Relaxed structures: Ga6Ge5

One point defect at a time was put into Ga6Ge5: Ge-on-Ga antisite; Ge vacancy (6-fold site); Ga interstitial. The perfect cell has 44 atoms. Its lattice was held, and the atoms relaxed.

Ga6Ge5 (R-3c), relaxed in r2SCAN:
{"group": "R-3c", "cell": {"a": 11.497, "c": 11.603}, "sites": [["Ga", "36f", 0.0786, 0.2392, 0.4066], ["Ge", "12c", 0, 0, 0.1448], ["Ge", "18e", 0, 0.3555, 0.25]]}

Ga6Ge5 (R-3c), relaxed in PBEsol:
{"group": "R-3c", "cell": {"a": 11.459, "c": 11.56}, "sites": [["Ga", "36f", 0.0772, 0.2389, 0.4068], ["Ge", "12c", 0, 0, 0.1438], ["Ge", "18e", 0, 0.3555, 0.25]]}

A neutral Ge-on-Ga antisite in Ga6Ge5 (R-3c), 44-atom cell, relaxed in r2SCAN:
44
Lattice="0 -6.6376 -7.735 5.7483 -3.3188 7.735 -5.7483 -3.3188 7.735" pbc="T T T"
Ge -0.013 -6.64 -6.05
Ge 0.005 -6.649 -3.607
Ge -0.442 -4.2 -3.053
Ga -1.84 -8.235 -3.002
Ga 2.311 -7.425 -2.989
Ga 0.479 -9.02 -0.854
Ga -2.287 -5.834 -0.856
Ga 1.845 -5.069 -0.823
Ge -0.007 -6.646 -0.245
Ge -4.046 -6.637 0.941
Ge 2.044 -10.168 0.953
Ge 2.061 -3.099 0.97
Ga -3.463 -9.185 1.084
Ga 3.914 -8.354 1.105
Ga -0.466 -2.384 1.064
Ge -0.005 -6.634 2.197
Ga 1.802 -8.248 2.795
Ga -2.315 -7.402 2.769
Ga 0.47 -4.249 2.774
Ge -1.668 -9.949 2.907
Ge 3.699 -6.438 2.921
Ge -2.038 -3.532 2.896
Ge 2.045 -9.731 4.85
Ge 1.661 -3.323 4.822
Ge -3.712 -6.909 4.857
Ga -1.838 -5.033 4.932
Ga -0.473 -9.034 4.961
Ga 2.28 -5.866 4.962
Ge -0.027 -6.647 5.543
Ga 0.49 -10.913 6.648
Ga -3.932 -4.946 6.637
Ga 3.453 -4.112 6.651
Ge -2.027 -10.186 6.793
Ge 4.073 -6.649 6.775
Ge -2.056 -3.111 6.771
Ge 0 -6.627 7.986
Ga -1.812 -8.232 8.598
Ga 2.282 -7.415 8.617
Ga -0.478 -4.25 8.587
Ga 0.471 -8.952 10.637
Ga 1.838 -5.013 10.743
Ga -2.297 -5.855 10.756
Ge 0.014 -6.602 11.354
Ge 0.002 -6.65 13.792

A neutral Ge-on-Ga antisite in Ga6Ge5 (R-3c), 44-atom cell, relaxed in PBEsol:
44
Lattice="0 -6.616 -7.7069 5.7296 -3.308 7.7069 -5.7296 -3.308 7.7069" pbc="T T T"
Ge -0.012 -6.608 -6.042
Ge 0.009 -6.626 -3.586
Ga -1.821 -8.217 -2.978
Ga 2.315 -7.378 -2.978
Ge -0.457 -4.199 -3.035
Ga 0.48 -8.988 -0.854
Ga -2.299 -5.825 -0.866
Ga 1.826 -5.041 -0.813
Ge -0.018 -6.621 -0.262
Ge 2.037 -10.151 0.945
Ge -4.052 -6.625 0.946
Ge 2.06 -3.1 0.969
Ga -0.468 -2.363 1.048
Ga -3.442 -9.169 1.081
Ga 3.902 -8.322 1.089
Ge -0.01 -6.61 2.191
Ga 1.778 -8.241 2.784
Ga -2.312 -7.366 2.768
Ga 0.505 -4.243 2.759
Ge -1.654 -9.913 2.892
Ge 3.684 -6.429 2.91
Ge -2.005 -3.507 2.888
Ge 2.022 -9.712 4.827
Ge -3.695 -6.89 4.841
Ge 1.641 -3.296 4.804
Ga -0.5 -8.994 4.942
Ga 2.261 -5.851 4.918
Ga -1.829 -5.005 4.909
Ge -0.031 -6.621 5.518
Ga 0.492 -10.881 6.626
Ga -3.925 -4.945 6.626
Ga 3.423 -4.062 6.605
Ge 4.055 -6.606 6.729
Ge -2.023 -10.152 6.766
Ge -2.054 -3.103 6.753
Ge 0.024 -6.602 7.968
Ga -1.767 -8.223 8.572
Ga 2.299 -7.391 8.599
Ga -0.493 -4.241 8.56
Ga 0.506 -8.924 10.635
Ga -2.291 -5.843 10.711
Ga 1.827 -5.003 10.698
Ge 0.006 -6.585 11.32
Ge 0.005 -6.633 13.765

A neutral Ge vacancy (6-fold site) in Ga6Ge5 (R-3c), 44-atom cell, relaxed in r2SCAN:
{"group": "C2", "cell": {"a": 16.834, "b": 11.497, "c": 10.193, "beta": 116.14}, "sites": [["Ga", "4c", 0.0389, 0.4142, 0.8168], ["Ga", "4c", 0.0411, 0.9265, 0.3027], ["Ga", "4c", 0.0912, 0.2211, 0.1677], ["Ga", "4c", 0.0924, 0.717, 0.6688], ["Ga", "4c", 0.0973, 0.058, 0.7203], ["Ga", "4c", 0.112, 0.1702, 0.5102], ["Ga", "4c", 0.1226, 0.6683, 0.0016], ["Ga", "4c", 0.1343, 0.5768, 0.2532], ["Ga", "4c", 0.1574, 0.5369, 0.5748], ["Ga", "4c", 0.1583, 0.0354, "1/12"], ["Ga", "4c", 0.2072, 0.3302, 0.9347], ["Ga", "4c", 0.2095, 0.8365, 0.4301], ["Ge", "2a", 0, 0.5215, 0], ["Ge", "4c", 0.0529, 0.3743, 0.448], ["Ge", "4c", 0.0588, 0.8679, 0.9611], ["Ge", "4c", 0.0709, 0.7047, 0.3927], ["Ge", "4c", 0.073, 0.1964, 0.8962], ["Ge", "4c", 0.177, 0.0602, 0.3608], ["Ge", "4c", 0.1777, 0.5474, 0.8498], ["Ge", "4c", 0.1942, 0.8793, 0.8011], ["Ge", "4c", 0.1999, 0.3775, 0.3041], ["Ge", "4c", 0.2487, 0.2313, 0.7512]]}

A neutral Ge vacancy (6-fold site) in Ga6Ge5 (R-3c), 44-atom cell, relaxed in PBEsol:
{"group": "C2", "cell": {"a": 16.774, "b": 11.459, "c": 10.157, "beta": 116.13}, "sites": [["Ga", "4c", 0.0407, 0.4177, 0.8208], ["Ga", "4c", 0.0414, 0.9265, 0.3041], ["Ga", "4c", 0.09, 0.2242, 0.1688], ["Ga", "4c", 0.0907, 0.1616, 0.488], ["Ga", "4c", 0.0915, 0.7174, 0.6688], ["Ga", "4c", 0.0999, 0.0622, 0.725], ["Ga", "4c", 0.1279, 0.67, 0.0036], ["Ga", "4c", 0.1355, 0.5798, 0.2544], ["Ga", "4c", 0.1563, 0.034, 0.0846], ["Ga", "4c", 0.1587, 0.5354, 0.5741], ["Ga", "4c", 0.2103, 0.33, 0.9351], ["Ga", "4c", 0.213, 0.8333, 0.4284], ["Ge", "2a", 0, 0.5257, 0], ["Ge", "4c", 0.0515, 0.3758, 0.4437], ["Ge", "4c", 0.0583, 0.8663, 0.958], ["Ge", "4c", 0.0718, 0.7057, 0.3945], ["Ge", "4c", 0.074, 0.1984, 0.8987], ["Ge", "4c", 0.1763, 0.0607, 0.3602], ["Ge", "4c", 0.1793, 0.547, 0.8482], ["Ge", "4c", 0.1935, 0.8802, 0.7994], ["Ge", "4c", 0.1994, 0.3793, 0.306], ["Ge", "4c", 0.2381, 0.2224, 0.741]]}

A neutral Ga interstitial in Ga6Ge5 (R-3c), 44-atom cell, relaxed in r2SCAN (doubtful: the result may have an error that comes from the set-up or the analysis):
45
Lattice="0 -6.6376 -7.735 5.7483 -3.3188 7.735 -5.7483 -3.3188 7.735" pbc="T T T"
Ge 0.084 -6.621 -6.042
Ge -0.137 -6.515 -3.596
Ga -1.901 -8.172 -3.012
Ga -0.392 -4.126 -2.942
Ga 1.784 -7.401 -2.228
Ga -2.335 -5.807 -0.898
Ga 1.788 -4.925 -0.796
Ga 0.436 -9.061 -0.674
Ge -0.042 -6.559 -0.241
Ge 2.124 -10.062 0.967
Ga -3.364 -9.116 1.043
Ge -4.004 -6.614 0.971
Ge 1.986 -3.04 0.997
Ga 4.009 -8.287 1.119
Ga -0.552 -2.329 1.097
Ge 0.015 -6.611 2.198
Ga 1.895 -8.103 2.833
Ga -2.225 -7.478 2.791
Ga 0.381 -4.237 2.766
Ge -1.585 -9.981 2.946
Ge 3.827 -6.362 2.931
Ge -2.088 -3.454 2.904
Ga 2.084 -1.353 2.979
Ga 3.529 -3.65 3.169
Ge 1.975 -9.668 4.818
Ge 1.576 -3.347 4.834
Ge -3.611 -6.863 4.851
Ga -1.813 -4.974 4.933
Ga -0.531 -9.024 5.007
Ga 2.3 -5.934 5.021
Ge -0.04 -6.629 5.523
Ga 3.467 -4.051 6.65
Ga 0.518 -10.888 6.704
Ga -3.895 -4.898 6.664
Ge -2.006 -3.051 6.74
Ge -1.984 -10.104 6.841
Ge 4.071 -6.596 6.777
Ge 0.028 -6.593 7.96
Ga -1.801 -8.173 8.513
Ga 2.301 -7.386 8.603
Ga -0.436 -4.292 8.722
Ga 1.795 -4.906 10.735
Ga 0.62 -9.007 10.764
Ge 0.164 -6.647 11.391
Ge 0.037 -6.605 13.813

A neutral Ga interstitial in Ga6Ge5 (R-3c), 44-atom cell, relaxed in PBEsol (doubtful: the result may have an error that comes from the set-up or the analysis):
45
Lattice="0 -6.616 -7.7069 5.7296 -3.308 7.7069 -5.7296 -3.308 7.7069" pbc="T T T"
Ge 0.057 -6.569 -6.091
Ge -0.131 -6.481 -3.62
Ga -1.888 -8.122 -3
Ga -0.333 -4.102 -2.92
Ga 1.758 -7.377 -2.193
Ga -2.332 -5.797 -0.903
Ga 1.766 -4.884 -0.773
Ga 0.415 -9.034 -0.619
Ge -0.049 -6.53 -0.26
Ge 2.136 -10.032 0.971
Ge -3.954 -6.624 0.982
Ge 1.996 -3.034 1.003
Ga -3.327 -9.157 1.068
Ga 3.988 -8.229 1.07
Ga -0.569 -2.307 1.088
Ge 0.013 -6.603 2.191
Ga 0.364 -4.224 2.747
Ga 1.913 -8.055 2.823
Ga -2.194 -7.523 2.809
Ge 3.891 -6.345 2.893
Ge -2.109 -3.427 2.893
Ge -1.611 -10.074 2.992
Ga 1.962 -1.389 3.003
Ga 3.47 -3.671 3.222
Ge 1.954 -9.608 4.799
Ge -3.537 -6.837 4.842
Ga 2.333 -5.949 4.94
Ga -1.779 -4.912 4.918
Ge 1.467 -3.352 4.867
Ga -0.542 -8.976 4.966
Ge -0.019 -6.589 5.445
Ga 3.427 -4.028 6.6
Ga 0.528 -10.851 6.703
Ge 4.077 -6.572 6.736
Ga -3.899 -4.878 6.658
Ge -2.007 -3.023 6.706
Ge -1.977 -10.04 6.787
Ge 0.052 -6.579 7.893
Ga -1.759 -8.146 8.489
Ga 2.3 -7.364 8.565
Ga -0.453 -4.312 8.708
Ga 0.699 -8.937 10.737
Ga 1.77 -4.85 10.705
Ge 0.141 -6.59 11.328
Ge 0.022 -6.574 13.767
